Relaxed structures from a DFT study of a C dangling bond (backed by three Si) near the interface of SiO2 on the polar faces of 4H-SiC

They can include metastable forms and reference structures, such as a clean host or a free molecule. Learned potentials proposed many of the starting structures, and made any amorphous part.

A reaction's end (C91FH8O63Si120, net moment 1 μB), relaxed in HSE06:
283
Lattice="11.0972 0 0 -0.4268 11.089 0 -0.8096 0.6209 25.9901" pbc="T T T"
C 4.055 4.645 0.511
C 3.162 7.637 0.627
C 7.959 1.061 0.746
C 4.935 1.642 0.665
C 0.967 5.309 0.735
C 6.156 6.874 0.722
C 8.276 9.049 0.712
C 10.849 0.129 0.777
C 1.883 2.392 0.776
C 10.006 3.069 0.811
C 7.027 3.902 0.796
C 9.179 6.074 0.823
C 5.301 9.828 0.796
C 2.312 10.574 0.767
C 0.181 8.299 0.869
Si 3.626 2.908 1.243
Si 2.748 5.864 1.177
Si 5.731 5.141 1.305
Si 4.873 8.096 1.341
Si 7.03 10.341 1.283
Si 1.456 0.673 1.395
Si 6.593 2.187 1.369
Si 0.603 3.588 1.401
Si 8.729 4.33 1.413
Si 7.854 7.335 1.36
Si 1.92 8.839 1.376
Si 9.962 9.534 1.41
Si 4.031 11.055 1.373
Si 9.629 1.38 1.511
Si -0.236 6.567 1.473
C 2.747 5.853 3.132
C 3.618 2.907 3.171
C 5.723 5.121 3.205
C 7.875 7.33 3.243
C 4.873 8.081 3.225
C 7.032 10.322 3.202
C 1.466 0.677 3.273
C 9.599 1.397 3.345
C 6.591 2.161 3.252
C 0.616 3.617 3.277
C 8.731 4.365 3.282
C -0.225 6.578 3.315
C 1.904 8.814 3.254
C 9.998 9.532 3.281
C 4.031 11.044 3.252
Si 2.34 4.134 3.83
Si 4.445 6.35 3.831
Si 6.588 8.581 3.842
Si 6.167 0.438 3.871
Si 3.183 1.188 3.866
Si 0.208 1.903 3.932
Si 8.294 2.641 3.903
Si 5.306 3.396 3.853
Si 10.441 4.847 3.91
Si 7.433 5.604 3.864
Si 1.498 7.078 3.865
Si 9.576 7.813 3.903
Si 3.609 9.317 3.88
Si 0.618 10.038 3.896
Si 8.72 10.762 3.913
C 2.342 4.132 5.74
C 4.45 6.351 5.734
C 6.587 8.573 5.741
C 6.167 0.423 5.761
C 3.182 1.18 5.766
C 0.199 1.903 5.804
C 8.294 2.638 5.78
C 5.31 3.388 5.751
C 10.44 4.854 5.783
C 7.439 5.603 5.753
C 1.492 7.08 5.756
C 9.582 7.814 5.781
C 3.606 9.311 5.769
C 0.62 10.036 5.785
C 8.721 10.761 5.789
Si 1.48 0.675 6.411
Si 9.576 1.402 6.394
Si 6.582 2.144 6.384
Si 3.611 2.899 6.393
Si 0.639 3.634 6.388
Si 8.724 4.367 6.381
Si 5.726 5.118 6.366
Si 2.761 5.85 6.389
Si -0.218 6.584 6.379
Si 7.861 7.334 6.369
Si 4.883 8.073 6.377
Si 1.906 8.804 6.397
Si 10.008 9.539 6.408
Si 7.011 10.284 6.403
Si 4.035 11.034 6.398
C 5.724 5.118 8.247
C 7.859 7.339 8.242
C 1.478 0.676 8.298
C 9.575 1.397 8.263
C 6.578 2.132 8.264
C 3.612 2.891 8.289
C 0.644 3.634 8.263
C 8.728 4.363 8.255
C 2.758 5.847 8.284
C -0.213 6.588 8.252
C 4.885 8.07 8.269
C 1.906 8.803 8.284
C 10.009 9.541 8.288
C 7.012 10.286 8.291
C 4.033 11.027 8.291
Si 6.989 3.863 8.839
Si 9.161 6.121 8.829
Si 7.872 0.924 8.921
Si 4.88 1.658 8.945
Si 1.909 2.407 8.93
Si 10.039 3.111 8.854
Si 4.032 4.614 8.922
Si 1.051 5.352 8.915
Si 6.162 6.837 8.893
Si 3.187 7.571 8.92
Si 0.196 8.306 8.906
Si 8.294 9.052 8.907
Si 5.306 9.79 8.926
Si 2.33 10.529 8.92
Si -0.666 11.272 8.913
C 10.051 3.097 10.711
C 6.981 3.851 10.687
C 9.161 6.124 10.674
C 7.876 0.927 10.828
C 1.906 2.414 10.832
C 4.036 4.613 10.825
C 1.05 5.346 10.821
C 6.163 6.834 10.786
C 3.191 7.571 10.823
C 0.192 8.299 10.793
C 8.293 9.049 10.798
C 5.307 9.788 10.827
C 2.325 10.528 10.805
C -0.67 11.278 10.801
C 4.878 1.654 10.87
Si 8.73 4.357 11.093
Si 1.47 0.679 11.409
Si 5.77 5.096 11.39
Si -0.259 6.564 11.398
Si 7.88 7.302 11.389
Si 1.895 8.802 11.42
Si 10.011 9.546 11.397
Si 7.018 10.283 11.441
Si 9.585 1.429 11.457
Si 6.603 2.168 11.454
Si 3.599 2.905 11.503
Si 0.601 3.625 11.459
Si 2.763 5.847 11.455
Si 4.899 8.063 11.466
Si 4.019 11.001 11.482
C 8.737 4.338 12.816
C 1.473 0.679 13.264
C 5.816 5.082 13.268
C -0.287 6.532 13.296
C 7.899 7.269 13.281
C 1.876 8.797 13.292
C 10.014 9.559 13.263
C 7.018 10.28 13.327
C 9.58 1.453 13.431
C 6.619 2.178 13.383
C 0.561 3.627 13.408
C 2.782 5.86 13.357
C 4.917 8.056 13.404
C 4.017 10.981 13.402
C 3.58 2.923 13.461
Si 10.191 4.793 13.844
Si 7.636 5.436 13.791
Si 9.594 7.814 13.842
Si 8.354 2.882 13.875
Si 4.553 6.298 13.921
Si 1.419 7.072 13.894
Si 0.616 10.046 13.881
Si 8.727 10.774 13.931
Si 6.167 0.429 13.964
Si 3.158 1.148 13.961
Si 0.222 1.874 13.992
Si 5.346 3.416 13.96
Si 2.243 4.197 14.039
Si 6.663 8.526 13.958
Si 3.553 9.214 14.034
C 8.718 4.408 15.132
H 1.258 7.144 15.341
O 4.79 6.161 15.548
O 9.539 7.939 15.471
O 0.667 10.213 15.524
O 6.061 0.433 15.578
O 2.948 1.027 15.589
O 5.509 3.629 15.589
O 6.991 8.556 15.587
O 3.325 8.934 15.649
O 8.733 10.506 15.56
O 0.425 1.656 15.651
O 1.984 4.485 15.653
Si 8.486 8.995 16.124
Si 1.525 0.541 16.215
H 8.7 4.447 16.217
Si 5.177 4.913 16.517
Si 6.214 0.735 17.142
H 10.39 1.757 17.086
Si 2.39 5.131 17.09
O 2.433 6.746 17.085
Si 3.073 8.239 17.109
O 7.444 1.759 17.323
O 3.869 4.568 17.397
O 4.88 1.446 17.734
O 6.259 5.273 17.654
O 8.749 8.925 17.689
O 4.53 8.174 17.791
O 1.216 11.486 17.813
O 10.009 1.528 17.943
O 6.062 10.392 17.857
O 2.079 9.093 18.056
O 1.495 4.579 18.317
Si 8.599 2.133 18.387
O 8.699 3.754 18.514
Si 5.57 9.059 18.637
O 8.93 6.45 18.704
Si 8.387 7.963 18.931
Si 1.469 10.312 18.929
O 6.776 8.066 19.046
Si 4.536 2.204 19.127
O 2.972 2.581 19.243
Si 5.86 5.027 19.246
O 5.458 3.476 19.402
Si 8.678 5.048 19.489
Si 1.871 3.685 19.631
O 0.061 10.008 19.643
H 4.814 5.927 19.72
O 8.169 1.427 19.777
O 4.845 9.551 19.979
O 7.202 5.209 20.133
O 0.512 2.987 20.164
O 2.497 10.655 20.152
O 4.947 1.156 20.275
O 9.072 8.551 20.253
O 9.763 4.818 20.654
Si 4.043 10.761 20.662
Si -0.997 9.658 20.811
O 2.439 4.609 20.861
Si 8.669 1.124 21.277
Si -0.522 3.563 21.283
O 9.238 10.934 21.305
O 9.545 2.416 21.73
O 1.04 6.635 21.72
H 6.842 8.837 21.794
O -0.206 8.986 22.056
O 7.342 0.909 22.202
Si 1.654 5.199 22.156
O 4.497 10.679 22.214
O 0.417 4.169 22.475
Si 0.235 7.602 22.741
Si 5.611 11.515 23.059
O 10.003 6.787 23.227
O 2.542 5.437 23.488
O 5.224 1.57 23.829
O 1.281 7.843 23.951
O 8.823 4.483 24.125
O 4.181 3.714 24.272
O 5.056 6.033 24.32
O 3.978 8.265 24.307
O 6.705 8.254 24.332
O 2.335 10.129 24.335
O 8.656 10.479 24.327
O 6.121 10.638 24.305
O -0.006 11.345 24.327
O 2.643 1.604 24.391
O 9.753 2.082 24.35
Si 9.595 5.89 24.495
Si 3.683 5.179 24.61
Si 4.1 2.211 24.766
Si 5.329 7.542 24.846
Si 2.455 8.579 24.757
Si 7.313 9.707 24.844
Si 1.485 11.351 24.91
Si 9.623 11.673 24.896
Si 8.781 3.153 25.074
O -0.098 5.668 25.319
O 7.436 2.165 25.363
O 8.541 6.743 25.384
F -0.633 8.866 25.436
H 0.988 3.021 25.672
H 6.25 4.509 25.692
H 4.464 10.458 25.694
